Relaxed surfaces of PdZn4O6 (C2/m)

Miller indices refer to the conventional cell with roughly a = 5.2 Å, b = 9.1 Å, c = 5.2 Å, beta = 109.5°. A slab's termination, or an adsorbate's site, needn't be the most stable one. Unless it was free, the lattice is the bulk crystal's, which may come from another functional.

A (110) slab (18 O, 3 Pd and 12 Zn atoms), relaxed in r2SCAN:
33
Lattice="5.1948 0 0 0.959 5.1437 0 0 0 26.3565" pbc="T T F"
O 4.718 1.667 7.185
Zn 3.104 2.646 7.454
O 1.566 3.766 7.727
Zn 5.291 5.141 7.994
O 2.11 1.172 8.616
Pd 0.548 2.407 8.776
O 4.228 3.742 8.788
Zn 2.531 4.61 9.498
O 4.834 0.987 9.86
Zn 3.064 1.713 10.355
O 1.601 3.098 10.414
O 2.022 0.225 11.493
Zn 0.319 1.348 11.693
O 3.811 2.402 12.199
Zn 2.103 3.712 12.387
O 5.563 4.869 13.03
Pd 2.939 0.901 13.178
O 1.274 2.076 13.326
Zn 4.734 3.233 13.969
O 3.025 4.543 14.158
Zn 0.363 0.453 14.664
O 3.856 1.576 14.864
O 5.236 3.847 15.943
Zn 2.813 0.088 16.002
O 1.043 0.814 16.497
Zn 4.306 2.335 16.859
O 2.608 3.203 17.568
Pd 1.094 4.537 17.58
O 3.768 0.629 17.741
Zn 1.545 1.804 18.363
O 5.27 3.179 18.629
Zn 3.732 4.299 18.902
O 1.159 0.134 19.171

A (131) slab (30 O, 5 Pd and 20 Zn atoms), relaxed in r2SCAN with the first 11 atoms held:
55
Lattice="6.6633 0 0 -2.6709 8.3245 0 0 0 23.02" pbc="T T F"
O 2.609 5.452 11.428
O 3.885 8.21 11.369
Pd 1.863 0.388 11.51
Zn 5.818 1.762 11.464
O 1.287 2.298 11.476
Zn 3.146 3.147 11.459
O -0.232 6.802 11.544
O 5.109 3.648 11.592
Zn 4.573 5.953 11.561
Zn 1.901 7.339 11.556
O 3.833 0.89 11.651
O 3.906 1.624 6.951
O 0.164 7.003 7.229
Pd 5.841 1.871 7.345
Zn 3.31 3.437 7.263
O 5.394 3.835 7.314
Zn 0.293 4.957 7.281
Zn 2.057 7.235 7.259
O 3.621 8.26 7.334
Zn 2.233 0.531 7.351
O 1.185 2.181 7.368
O 2.334 5.133 7.367
O 5.979 2.04 9.307
O 0.541 4.803 9.33
Zn 3.867 7.973 9.303
Zn 1.326 2.461 9.371
O 3.12 3.382 9.432
Pd 2.499 5.285 9.423
Zn -0.085 6.752 9.374
O 1.8 0.284 9.486
Zn 5.298 3.979 9.453
O 4.475 5.833 9.524
O 1.963 7.195 9.465
O 1.926 0.492 13.534
O 3.244 3.267 13.496
O 5.756 1.905 13.555
Zn 1.14 2.348 13.646
Pd 5.219 3.816 13.597
Zn 2.421 5.121 13.567
O 4.599 5.718 13.588
Zn -0.27 6.64 13.649
Zn 3.852 1.127 13.717
O 0.514 4.297 13.69
O 1.74 7.06 13.713
Zn 1.493 0.245 15.669
O 4.098 0.84 15.686
O 5.385 3.967 15.653
Zn 0.762 4.143 15.739
O 2.325 5.265 15.706
O -0.13 6.919 15.652
Pd 1.877 7.229 15.675
Zn 5.662 1.865 15.761
O 0.891 2.097 15.791
Zn 4.409 5.663 15.757
O 3.813 7.476 16.069
